Relaxed crystal structures

HfFeSb (F-43m), relaxed in r2SCAN:
{"group": "F-43m", "cell": {"a": 6.123}, "sites": [["Hf", "4a", 0, 0, 0], ["Fe", "4c", 0.25, 0.25, 0.25], ["Sb", "4b", 0.5, 0.5, 0.5]]}

NbMnSb (F-43m), relaxed in r2SCAN:
{"group": "F-43m", "cell": {"a": 6.082}, "sites": [["Nb", "4a", 0, 0, 0], ["Mn", "4c", 0.25, 0.25, 0.25], ["Sb", "4b", 0.5, 0.5, 0.5]]}
